Relaxed structures: Sr2PtI

One point defect at a time was put into Sr2PtI: Sr vacancy (7-fold site); I vacancy. The perfect cell has 32 atoms. Its lattice was held, and the atoms relaxed.

Sr2PtI (P21/m), relaxed in r2SCAN:
{"group": "P2_1/m", "cell": {"a": 6.353, "b": 4.533, "c": 9.306, "beta": 100.38}, "sites": [["I", "2e", 0.2324, 0.25, 0.4286], ["Pt", "2e", 0.3513, 0.25, 0.9596], ["Sr", "2e", 0.1769, 0.75, 0.1324], ["Sr", "2e", 0.3078, 0.75, 0.7372]]}

A neutral Sr vacancy (7-fold site) in Sr2PtI (P21/m), 32-atom cell, relaxed in r2SCAN:
31
Lattice="4.7221 0 9.1308 -6.3529 9.0655 0.0315 -6.3529 -9.0655 0.0315" pbc="T T T"
Pt -2.273 -1.176 0.361
Pt -8.626 -1.09 0.393
Pt -8.644 3.4 0.376
Pt -2.296 3.4 0.542
Sr -5.478 -1.213 1.222
Sr -5.371 3.4 1.167
Sr -5.478 8.012 1.222
Sr -5.465 -5.666 1.258
Sr -2.369 -3.423 2.419
Sr -8.74 -3.365 2.526
Sr -2.387 1.099 2.495
Sr -8.722 1.157 2.45
I -5.568 -3.351 3.898
I -5.574 1.104 3.889
I 0.785 1.085 3.867
I -5.574 5.695 3.889
I -2.38 -5.666 5.218
I -2.411 -1.156 5.282
I -8.764 -1.111 5.313
I -2.433 3.4 5.257
Sr 0.743 -1.18 6.749
Sr -5.605 3.4 6.695
Sr -5.61 -1.086 6.78
Sr -2.721 -7.806 7.901
Sr -2.721 -3.526 7.901
Sr -2.458 1.169 7.919
Sr -2.458 5.63 7.919
Pt 0.717 -3.449 8.755
Pt -5.635 1.182 8.786
Pt 0.688 1.011 8.945
Pt -5.665 -3.278 8.977

A neutral Sr vacancy (7-fold site) in Sr2PtI (P21/m), 32-atom cell, relaxed in PBEsol:
31
Lattice="4.6439 0 8.9985 -6.2482 8.9392 0.0313 -6.2482 -8.9392 0.0313" pbc="T T T"
Pt -2.253 -1.161 0.326
Pt -8.501 -1.074 0.357
Pt -8.52 3.352 0.357
Pt -2.337 3.352 0.468
Sr -5.396 -1.176 1.22
Sr -5.35 3.352 1.238
Sr -5.396 7.88 1.22
Sr -5.397 -5.587 1.256
Sr -2.341 -3.365 2.396
Sr -8.589 1.13 2.427
Sr -8.596 -3.326 2.489
Sr -2.348 1.091 2.458
I 0.771 1.071 3.846
I -5.477 -3.306 3.877
I -5.481 1.075 3.879
I -5.481 5.629 3.879
I -2.34 -5.587 5.104
I -2.387 3.352 5.142
I -8.618 -1.096 5.204
I -2.37 -1.138 5.173
Sr 0.739 -1.142 6.644
Sr -5.506 3.352 6.586
Sr -5.509 -1.093 6.675
Sr -2.625 -7.705 7.764
Sr -2.625 -3.469 7.764
Sr -2.391 1.167 7.784
Sr -2.391 5.538 7.784
Pt 0.71 -3.394 8.647
Pt -5.538 1.159 8.678
Pt 0.704 1.052 8.836
Pt -5.544 -3.286 8.867

A neutral I vacancy in Sr2PtI (P21/m), 32-atom cell, relaxed in r2SCAN:
31
Lattice="4.7221 0 9.1308 -6.3529 9.0655 0.0315 -6.3529 -9.0655 0.0315" pbc="T T T"
Pt -8.648 -1.146 0.412
Pt -2.296 -1.12 0.381
Pt -8.644 3.4 0.423
Pt -2.286 3.4 0.394
Sr -5.44 -5.666 1.223
Sr -5.451 -1.134 1.244
Sr -5.449 3.4 1.237
Sr -5.451 7.933 1.244
Sr -2.391 -3.377 2.397
Sr -8.743 1.11 2.429
Sr -2.375 1.154 2.427
Sr -8.728 -3.421 2.459
I 0.843 1.172 3.942
I -5.509 -3.439 3.974
I -5.629 1.167 3.958
I -5.629 5.632 3.958
I -2.408 -1.086 5.225
I -2.405 3.4 5.228
I -8.761 -1.18 5.256
Sr 0.749 -1.131 6.74
Sr -5.604 -1.136 6.772
Sr -5.635 3.4 6.794
Sr 0.768 3.4 6.77
Sr -2.531 -7.93 7.948
Sr -2.531 -3.402 7.948
Sr -2.548 1.144 7.947
Sr -2.548 5.655 7.947
Pt -5.696 -3.379 8.821
Pt 0.671 -3.381 8.784
Pt -5.682 1.114 8.816
Pt 0.657 1.113 8.79

A neutral I vacancy in Sr2PtI (P21/m), 32-atom cell, relaxed in PBEsol:
31
Lattice="4.6439 0 8.9985 -6.2482 8.9392 0.0313 -6.2482 -8.9392 0.0313" pbc="T T T"
Pt -8.519 -1.127 0.387
Pt -2.271 -1.108 0.356
Pt -8.52 3.352 0.401
Pt -2.266 3.352 0.358
Sr -5.375 -5.587 1.228
Sr -5.378 -1.118 1.247
Sr -5.379 3.352 1.239
Sr -5.378 7.822 1.247
Sr -8.588 -3.372 2.432
Sr -2.353 -3.331 2.376
Sr -8.602 1.096 2.408
Sr -2.34 1.137 2.4
I -5.419 -3.393 3.947
I -5.54 1.154 3.936
I 0.829 1.158 3.916
I -5.54 5.551 3.936
I -8.618 -1.171 5.144
I -2.369 -1.063 5.112
I -2.368 3.352 5.12
Sr 0.74 -1.115 6.63
Sr -5.508 -1.12 6.661
Sr -5.525 3.352 6.689
Sr 0.746 3.352 6.657
Sr -2.473 -7.825 7.81
Sr -2.473 -3.349 7.81
Sr -2.484 1.126 7.812
Sr -2.484 5.578 7.812
Pt -5.581 -3.339 8.71
Pt 0.674 -3.337 8.675
Pt -5.574 1.103 8.706
Pt 0.667 1.104 8.679
